Relaxed structures: I4/mmm In(110) on Pnma Pt2Ge3(001)

5 cells of In(110) on 1 of Pt2Ge3(001), with [1-11] along [010]; the film is strained by +3.4% and −1.5% in the plane and −1.6% along its normal. The learned potential PET-MAD placed the film on the substrate, for up to three pairs of terminations. DFT then relaxed up to 6 Å on each side of the interface, with the rest of the substrate held and the rest of the film rigid, and the same atoms of each slab alone.

The interface (24 Ge, 25 In and 16 Pt atoms), relaxed in r2SCAN+rVV10:
65
Lattice="3.4341 0 0 0 16.3716 0 0 0 35.84" pbc="T T F"
Ge 0.86 7.101 6.749
Ge 0.86 1.689 6.852
Ge 0.855 12.064 7.371
Pt 2.575 0.108 7.514
Pt 2.574 5.423 7.59
Pt 2.572 13.612 8.041
Pt 2.575 8.23 8.145
Ge 0.859 3.769 8.196
Ge 0.861 9.957 8.639
Ge 0.858 15.212 8.91
Ge 2.577 1.175 9.717
Ge 2.576 6.352 9.868
Ge 2.576 12.572 10.269
Pt 0.858 8.065 10.526
Pt 0.858 2.806 10.56
Pt 0.858 10.962 11.055
Pt 0.857 16.239 11.172
Ge 2.577 4.392 11.385
Ge 2.576 14.536 11.822
Ge 2.576 9.343 11.988
Ge 0.859 7.029 12.751
Ge 0.859 1.836 12.913
Ge 0.86 11.957 13.335
Pt 2.577 0.119 13.599
Pt 2.577 5.412 13.644
Pt 2.578 13.563 14.155
Pt 2.571 8.327 14.251
Ge 0.858 3.798 14.448
Ge 0.855 10.028 14.948
Ge 0.863 15.217 15.062
Ge 2.572 1.166 15.865
Ge 2.564 6.379 15.975
Ge 2.575 12.486 16.394
Pt 0.84 2.789 16.706
Pt 0.844 8.076 16.694
Pt 0.858 10.938 17.332
Pt 0.888 16.241 17.371
Ge 2.552 4.401 17.529
Ge 2.619 14.518 17.918
Ge 2.559 9.11 18.259
In 0.851 6.335 18.883
In 0.738 2.058 19.325
In 2.553 11.949 19.412
In 1.138 15.489 20.137
In 2.409 8.501 20.954
In 2.353 3.486 21.479
In 0.405 6.058 21.873
In 0.702 10.764 22.04
In 2.864 13.689 21.962
In 3.376 0.729 22.337
In 1.727 2.51 24.467
In 1.727 5.784 24.467
In 1.727 9.058 24.467
In 1.727 12.333 24.467
In 1.727 15.607 24.467
In 0.011 0.867 26.765
In 0.011 4.141 26.765
In 0.011 7.416 26.765
In 0.011 10.69 26.765
In 0.011 13.964 26.765
In 1.728 2.508 29.064
In 1.728 5.783 29.064
In 1.728 9.057 29.064
In 1.728 12.331 29.064
In 1.728 15.606 29.064

The slab of Pnma Pt2Ge3(001) alone (24 Ge and 16 Pt atoms), relaxed in r2SCAN+rVV10:
40
Lattice="3.4341 0 0 0 16.3716 0 0 0 25.6" pbc="T T F"
Ge 0.86 7.101 7.222
Ge 0.86 1.689 7.325
Ge 0.855 12.064 7.844
Pt 2.575 0.108 7.987
Pt 2.574 5.423 8.063
Pt 2.572 13.612 8.514
Pt 2.575 8.23 8.617
Ge 0.859 3.769 8.669
Ge 0.861 9.957 9.112
Ge 0.858 15.212 9.383
Ge 2.577 1.175 10.19
Ge 2.576 6.352 10.341
Ge 2.576 12.572 10.742
Pt 0.858 2.806 11.033
Pt 0.858 8.065 10.999
Pt 0.858 10.962 11.528
Pt 0.857 16.239 11.645
Ge 2.577 4.392 11.858
Ge 2.576 14.536 12.295
Ge 2.576 9.343 12.461
Ge 0.859 7.029 13.223
Ge 0.858 1.854 13.385
Ge 0.858 11.972 13.801
Pt 2.575 0.132 14.03
Pt 2.576 5.412 14.177
Pt 2.575 8.298 14.668
Pt 2.575 13.556 14.663
Ge 0.859 3.81 14.935
Ge 0.858 10 15.312
Ge 0.858 15.183 15.469
Ge 2.575 1.144 16.289
Ge 2.575 6.434 16.599
Ge 2.575 12.57 17.027
Pt 0.859 8.156 17.052
Pt 0.859 2.76 17.157
Pt 0.858 10.917 17.567
Pt 0.858 16.25 17.682
Ge 2.576 4.32 17.816
Ge 2.575 14.673 18.333
Ge 2.576 9.181 18.555

The strained slab of I4/mmm In(110) alone (25 In atoms), relaxed in r2SCAN+rVV10:
25
Lattice="3.4341 0 0 0 16.3716 0 0 0 22.4" pbc="T T F"
In 1.668 2.567 6.577
In 1.662 5.841 6.578
In 1.652 9.119 6.576
In 1.649 12.393 6.573
In 1.663 15.667 6.576
In 3.382 0.932 8.929
In 3.373 4.206 8.93
In 3.381 7.484 8.928
In 3.368 10.76 8.927
In 3.373 14.03 8.927
In 1.662 2.589 11.211
In 1.662 5.864 11.211
In 1.662 9.138 11.211
In 1.662 12.412 11.211
In 1.662 15.687 11.211
In 3.38 0.947 13.51
In 3.38 4.221 13.51
In 3.38 7.495 13.51
In 3.38 10.77 13.51
In 3.38 14.044 13.51
In 1.663 2.588 15.809
In 1.663 5.862 15.809
In 1.663 9.137 15.809
In 1.663 12.411 15.809
In 1.663 15.685 15.809

The interface (24 Ge, 25 In and 16 Pt atoms), relaxed in r2SCAN+rVV10:
65
Lattice="3.4341 0 0 0 16.3716 0 0 0 38.4" pbc="T T F"
Ge 0.858 7.106 7.154
Pt 2.572 5.372 8.004
Pt 2.574 8.223 8.571
Ge 0.858 3.845 8.784
Ge 0.861 9.95 9.119
Ge 2.579 0.827 10.011
Ge 2.576 6.351 10.3
Ge 2.578 12.597 10.833
Pt 0.854 2.761 10.973
Pt 0.859 8.06 10.955
Pt 0.859 10.993 11.463
Pt 0.856 16.358 11.633
Ge 2.575 4.338 11.798
Ge 2.574 14.641 12.188
Ge 2.577 9.325 12.405
Ge 0.861 7.017 13.211
Ge 0.859 1.836 13.334
Ge 0.859 11.977 13.778
Pt 2.576 0.11 14.009
Pt 2.576 5.395 14.086
Pt 2.576 13.581 14.602
Pt 2.576 8.296 14.679
Ge 0.859 3.794 14.919
Ge 0.859 10.024 15.332
Ge 0.859 15.213 15.475
Ge 2.576 1.133 16.28
Ge 2.576 6.397 16.495
Ge 2.574 12.516 16.852
Pt 0.859 8.133 17.04
Pt 0.861 2.771 17.193
Pt 0.857 10.933 17.695
Pt 0.857 16.228 17.762
Ge 2.578 4.402 17.932
Ge 2.574 14.508 18.409
Ge 2.575 9.101 18.581
Ge 0.853 1.812 19.53
Ge 0.852 12.109 19.829
Pt 2.57 0.05 20.156
In 2.643 5.024 20.524
Pt 2.57 13.606 20.807
In 2.588 7.892 21.096
In 2.562 10.744 21.688
Ge 0.853 15.362 21.69
In 2.566 2.273 21.883
In 0.944 5.196 23.044
In 2.573 13.295 23.606
In 0.833 7.942 23.984
In 0.847 10.81 24.209
In 0.824 2.616 24.45
In 0.856 15.943 24.371
In 2.56 1.004 26.62
In 2.56 4.278 26.62
In 2.56 7.553 26.62
In 2.56 10.827 26.62
In 2.56 14.101 26.62
In 0.844 2.636 28.919
In 0.844 5.91 28.919
In 0.844 9.184 28.919
In 0.844 12.459 28.919
In 0.844 15.733 28.919
In 2.561 1.003 31.218
In 2.561 4.277 31.218
In 2.561 7.551 31.218
In 2.561 10.826 31.218
In 2.561 14.1 31.218

The slab of Pnma Pt2Ge3(001) alone (24 Ge and 16 Pt atoms), relaxed in r2SCAN+rVV10:
40
Lattice="3.4341 0 0 0 16.3716 0 0 0 28" pbc="T T F"
Ge 0.858 7.106 6.81
Pt 2.572 5.372 7.659
Pt 2.574 8.223 8.227
Ge 0.858 3.845 8.44
Ge 0.861 9.95 8.774
Ge 2.579 0.827 9.666
Ge 2.576 6.351 9.956
Ge 2.578 12.597 10.489
Pt 0.854 2.761 10.629
Pt 0.859 8.06 10.611
Pt 0.859 10.993 11.119
Pt 0.856 16.358 11.289
Ge 2.575 4.338 11.454
Ge 2.574 14.641 11.844
Ge 2.577 9.325 12.061
Ge 0.861 7.017 12.867
Ge 0.859 1.836 12.989
Ge 0.859 11.977 13.434
Pt 2.576 0.11 13.665
Pt 2.576 5.395 13.742
Pt 2.576 8.296 14.335
Pt 2.576 13.581 14.258
Ge 0.859 3.789 14.594
Ge 0.859 10.021 15.014
Ge 0.859 15.202 15.116
Ge 2.576 1.132 15.921
Ge 2.576 6.451 16.175
Ge 2.576 12.512 16.529
Pt 0.859 8.18 16.703
Pt 0.859 2.752 16.889
Pt 0.859 10.936 17.393
Pt 0.859 16.233 17.376
Ge 2.576 4.383 17.508
Ge 2.576 14.537 18.035
Ge 2.576 9.075 18.299
Ge 0.859 1.694 19.219
Ge 0.859 12.063 19.541
Pt 2.576 0.012 19.8
Pt 2.576 13.584 20.324
Ge 0.859 15.31 21.258
